Relaxed structures from a DFT study of the reaction Ti* + HfCl4(g) → [1 Hf in Ti's place]* + TiCl4(g) at a top Ti atom (originally bonded to 5 O) on bare rutile TiO2(110)

They can include metastable forms and reference structures, such as a clean host or a free molecule. Learned potentials proposed many of the starting structures, and made any amorphous part.

A slab (H12HfO78Ti35), relaxed in r2SCAN+rVV10 with the first 54 atoms held:
126
Lattice="10.9719 0 0 3.3121 10.4601 0 0 0 30" pbc="T T F"
H 0.693 0.504 6
H 3.074 2.247 6
H 5.455 3.991 6
H 7.835 5.734 6
H 10.216 7.477 6
H 12.597 9.221 6
H 6.201 1.511 6.433
O 2.484 1.582 6.391
O 4.865 3.325 6.391
H 8.581 3.255 6.433
H 10.962 4.998 6.433
O 7.245 5.068 6.391
H 2.371 6.741 6.433
O 9.626 6.812 6.391
H 4.751 8.485 6.433
O 12.007 8.555 6.391
H 7.132 10.228 6.433
O 3.415 10.299 6.391
O 6.676 0.872 7.001
O 9.057 2.615 7.001
O 11.438 4.358 7.001
O 2.846 6.102 7.001
O 5.227 7.845 7.001
O 7.608 9.588 7.001
Ti 0 0 8.27
Ti 5.486 0 8.27
O 9.032 0.152 8.27
O 4.321 1.591 8.27
Ti 2.381 1.743 8.27
Ti 7.867 1.743 8.27
O 11.413 1.895 8.27
O 6.701 3.335 8.27
Ti 4.761 3.487 8.27
Ti 10.247 3.487 8.27
O 2.821 3.639 8.27
O 9.082 5.078 8.27
Ti 1.656 5.23 8.27
Ti 7.142 5.23 8.27
O 5.202 5.382 8.27
O 11.463 6.821 8.27
Ti 4.037 6.973 8.27
Ti 9.523 6.973 8.27
O 7.583 7.125 8.27
O 2.871 8.565 8.27
Ti 6.417 8.717 8.27
Ti 11.903 8.717 8.27
O 9.963 8.869 8.27
O 5.252 10.308 8.27
O 6.676 0.872 9.538
O 9.057 2.615 9.538
O 11.438 4.358 9.538
O 2.846 6.102 9.538
O 5.227 7.845 9.538
O 7.608 9.588 9.538
O 2.396 1.739 10.295
O 4.782 3.483 10.302
O 7.161 5.226 10.306
O 9.539 6.967 10.305
O 11.917 8.709 10.305
O 3.324 10.45 10.302
Ti 1.165 0.935 11.462
O 11.015 2.441 11.546
Ti 3.536 2.673 11.464
O 2.432 4.191 11.546
Ti 5.916 4.416 11.462
Ti 8.298 6.164 11.464
Ti 10.681 7.907 11.464
Ti 13.066 9.652 11.462
O 8.635 0.699 11.555
O 4.74 1.038 11.558
O 7.118 2.779 11.568
O 9.503 4.523 11.575
O 4.809 5.932 11.555
O 11.875 6.26 11.575
O 7.192 7.68 11.563
O 3.286 8.007 11.568
O 9.563 9.416 11.563
O 5.663 9.75 11.558
Ti 6.653 0.919 11.692
Ti 9.034 2.661 11.692
Ti 11.416 4.399 11.693
Ti 2.822 6.145 11.692
Ti 5.2 7.891 11.692
Ti 7.579 9.64 11.693
O 2.391 1.742 12.811
O 4.777 3.49 12.84
O 7.159 5.233 12.842
O 9.534 6.971 12.844
O 11.908 8.711 12.843
O 3.317 10.456 12.84
O 6.686 0.87 13.536
O 9.068 2.612 13.535
O 11.476 4.317 13.539
O 2.857 6.098 13.535
O 5.237 7.843 13.536
O 7.588 9.627 13.541
Ti 4.825 3.521 14.638
Ti 7.172 5.239 14.635
Ti 9.535 6.967 14.636
Ti 11.896 8.699 14.635
Ti 14.243 10.417 14.638
Hf 2.394 1.735 14.737
O 9.039 0.085 14.968
O 4.418 1.678 15.019
Ti 7.876 1.738 15.026
O 11.342 1.8 15.019
O 6.717 3.393 14.968
Ti 10.243 3.476 15.029
O 2.944 3.685 15.019
O 9.076 5.12 14.968
Ti 1.674 5.237 15.03
O 5.274 5.363 14.968
O 11.434 6.847 14.969
Ti 4.046 6.967 15.026
O 7.634 7.09 14.97
O 2.822 8.575 14.967
Ti 6.42 8.696 15.032
O 9.992 8.817 14.969
O 5.15 10.249 15.019
Ti 8.824 10.456 15.031
O 6.713 0.85 16.098
O 9.043 2.626 16.097
O 11.47 4.324 16.082
O 2.849 6.125 16.097
O 5.246 7.81 16.098
O 7.596 9.613 16.083

A slab (H12HfO78Ti35), relaxed in r2SCAN+rVV10 with the first 54 atoms held:
126
Lattice="10.9719 0 0 3.3121 10.4601 0 0 0 30" pbc="T T F"
H 0.693 0.504 6
H 3.074 2.247 6
H 5.455 3.991 6
H 7.835 5.734 6
H 10.216 7.477 6
H 12.597 9.221 6
H 6.201 1.511 6.433
O 2.484 1.582 6.391
O 4.865 3.325 6.391
H 8.581 3.255 6.433
H 10.962 4.998 6.433
O 7.245 5.068 6.391
H 2.371 6.741 6.433
O 9.626 6.812 6.391
H 4.751 8.485 6.433
O 12.007 8.555 6.391
H 7.132 10.228 6.433
O 3.415 10.299 6.391
O 6.676 0.872 7.001
O 9.057 2.615 7.001
O 11.438 4.358 7.001
O 2.846 6.102 7.001
O 5.227 7.845 7.001
O 7.608 9.588 7.001
Ti 0 0 8.27
Ti 5.486 0 8.27
O 9.032 0.152 8.27
O 4.321 1.591 8.27
Ti 2.381 1.743 8.27
Ti 7.867 1.743 8.27
O 11.413 1.895 8.27
O 6.701 3.335 8.27
Ti 4.761 3.487 8.27
Ti 10.247 3.487 8.27
O 2.821 3.639 8.27
O 9.082 5.078 8.27
Ti 1.656 5.23 8.27
Ti 7.142 5.23 8.27
O 5.202 5.382 8.27
O 11.463 6.821 8.27
Ti 4.037 6.973 8.27
Ti 9.523 6.973 8.27
O 7.583 7.125 8.27
O 2.871 8.565 8.27
Ti 6.417 8.717 8.27
Ti 11.903 8.717 8.27
O 9.963 8.869 8.27
O 5.252 10.308 8.27
O 6.676 0.872 9.538
O 9.057 2.615 9.538
O 11.438 4.358 9.538
O 2.846 6.102 9.538
O 5.227 7.845 9.538
O 7.608 9.588 9.538
O 2.408 1.723 10.318
O 4.795 3.444 10.298
O 7.183 5.205 10.297
O 9.559 6.94 10.305
O 11.931 8.682 10.297
O 3.359 10.428 10.297
Ti 6.02 4.261 11.442
Ti 13.184 9.508 11.441
O 8.64 0.691 11.5
Ti 1.287 0.791 11.507
O 11.037 2.436 11.536
Ti 3.637 2.512 11.506
O 2.43 4.167 11.536
O 4.816 5.926 11.501
Ti 8.408 6.012 11.47
O 7.2 7.654 11.516
Ti 10.793 7.759 11.47
O 9.585 9.4 11.516
O 4.772 1.028 11.569
O 7.136 2.763 11.597
O 9.513 4.496 11.592
O 11.898 6.243 11.592
O 3.296 7.985 11.597
O 5.663 9.716 11.569
Ti 6.748 0.787 11.654
Ti 9.128 2.534 11.684
Ti 11.504 4.281 11.69
Ti 2.913 6.018 11.683
Ti 5.296 7.759 11.653
Ti 7.673 9.51 11.654
O 10.899 0.052 12.8
O 4.747 3.581 12.8
O 7.159 5.245 12.837
O 9.539 6.966 12.846
O 11.897 8.714 12.837
O 2.453 1.658 12.873
O 6.761 0.776 13.527
O 9.141 2.517 13.544
O 2.925 6 13.544
O 5.303 7.744 13.527
O 7.656 9.532 13.474
O 11.506 4.276 13.553
Ti 10.873 0.047 14.603
Ti 4.758 3.604 14.603
Ti 7.197 5.22 14.635
Ti 9.576 6.914 14.646
Ti 11.909 8.671 14.635
O 4.642 1.748 14.738
O 5.017 10.058 14.738
Hf 2.653 1.384 14.835
Ti 5.589 0.006 14.945
O 6.749 3.395 14.922
O 9.102 5.081 14.95
O 11.466 6.812 14.95
O 2.811 8.546 14.922
Ti 6.394 8.63 14.945
O 9.011 0.047 15.014
Ti 7.881 1.77 15.019
Ti 10.334 3.404 15.027
Ti 1.722 5.132 15.027
O 5.321 5.379 15.014
Ti 4.02 6.977 15.02
O 7.674 7.105 15.036
O 9.967 8.785 15.036
O 11.519 1.76 15.086
O 2.93 3.505 15.086
O 7.24 10.103 15.841
O 6.697 0.851 16.081
O 9.096 2.583 16.088
O 11.48 4.313 16.1
O 2.877 6.064 16.088
O 5.252 7.828 16.081
